Relaxed crystal structures

Ag3Ta4S8 (P63mc), relaxed in r2SCAN:
{"group": "P6_3mc", "cell": {"a": 6.717, "c": 14.679}, "sites": [["Ta", "6c", 0.1685, 0.8315, 0.25], ["Ta", "2b", "1/3", "2/3", 0.7498], ["S", "6c", 0.8314, 0.1686, 0.3549], ["S", "6c", 0.8337, 0.1663, 0.1459], ["S", "2b", "1/3", "2/3", 0.358], ["S", "2b", "1/3", "2/3", 0.1446], ["Ag", "6c", 0.1552, 0.8448, 0.4815]]}

Ag3Ti4S8 (R3m), relaxed in r2SCAN:
{"group": "R3m", "cell": {"a": 6.978, "c": 20.691}, "sites": [["Ti", "3a", 0, 0, 0], ["Ti", "9b", 0.4881, 0.5119, -0.0027], ["S", "3a", 0, 0, 0.2585], ["S", "9b", 0.5008, 0.4992, 0.2659], ["S", "3a", 0, 0, 0.7275], ["S", "9b", 0.4986, 0.5014, 0.7358], ["Ag", "9b", 0.5147, 0.4853, 0.1498]]}

Ag5AlS4 (I-4), relaxed in r2SCAN:
{"group": "I-4", "cell": {"a": 6.812, "c": 8.551}, "sites": [["Al", "2a", 0, 0, 0], ["S", "8g", 0.1914, 0.1986, 0.1493], ["Ag", "2d", 0, 0.5, 0.75], ["Ag", "8g", 0.2127, 0.5445, 0.0563]]}

Ag3Ta4S8 (P63mc), relaxed in r2SCAN:
{"group": "P6_3mc", "cell": {"a": 6.668, "c": 15.032}, "sites": [["Ta", "6c", 0.4972, 0.5028, 0.25], ["Ta", "2a", 0, 0, 0.2483], ["S", "6c", 0.8346, 0.1654, 0.3532], ["S", "6c", 0.8321, 0.1679, 0.1475], ["S", "2b", "1/3", "2/3", 0.3575], ["S", "2b", "1/3", "2/3", 0.1455], ["Ag", "6c", 0.1517, 0.8483, 0.4866]]}

Ag3Nb4S8 (P63mc), relaxed in r2SCAN:
{"group": "P6_3mc", "cell": {"a": 6.768, "c": 14.575}, "sites": [["Nb", "6c", 0.1682, 0.8318, 0.25], ["Nb", "2b", "1/3", "2/3", 0.7493], ["S", "6c", 0.8309, 0.1691, 0.3554], ["S", "6c", 0.8337, 0.1663, 0.1449], ["S", "2b", "1/3", "2/3", 0.3586], ["S", "2b", "1/3", "2/3", 0.1443], ["Ag", "6c", 0.1563, 0.8437, 0.4797]]}

Ag3V4S8 (Cm), relaxed in r2SCAN:
{"group": "Cm", "cell": {"a": 11.799, "b": 6.981, "c": 7.846, "beta": 119.97}, "sites": [["Ag", "2a", 0, 0, 0], ["Ag", "4b", 0.2238, 0.2083, 0.9873], ["V", "2a", 0.3432, 0, 0.5458], ["V", "2a", 0.7922, 0, 0.5186], ["V", "4b", 0.0704, 0.2785, 0.5271], ["S", "2a", 0.0399, 0, 0.7011], ["S", "2a", 0.0987, 0, 0.3568], ["S", "2a", 0.5674, 0, 0.7594], ["S", "2a", 0.5696, 0, 0.3], ["S", "4b", 0.3072, 0.2494, 0.7347], ["S", "4b", 0.3362, 0.2519, 0.3386]]}

Ag3Cr4S8 (R3m), relaxed in r2SCAN:
{"group": "R3m", "cell": {"a": 6.958, "c": 20.3}, "sites": [["Cr", "3a", 0, 0, 0], ["Cr", "9b", 0.4925, 0.5075, -0.0066], ["S", "3a", 0, 0, 0.2602], ["S", "9b", 0.5014, 0.4986, 0.2671], ["S", "3a", 0, 0, 0.7242], ["S", "9b", 0.5003, 0.4997, 0.7302], ["Ag", "9b", 0.5138, 0.4862, 0.1485]]}
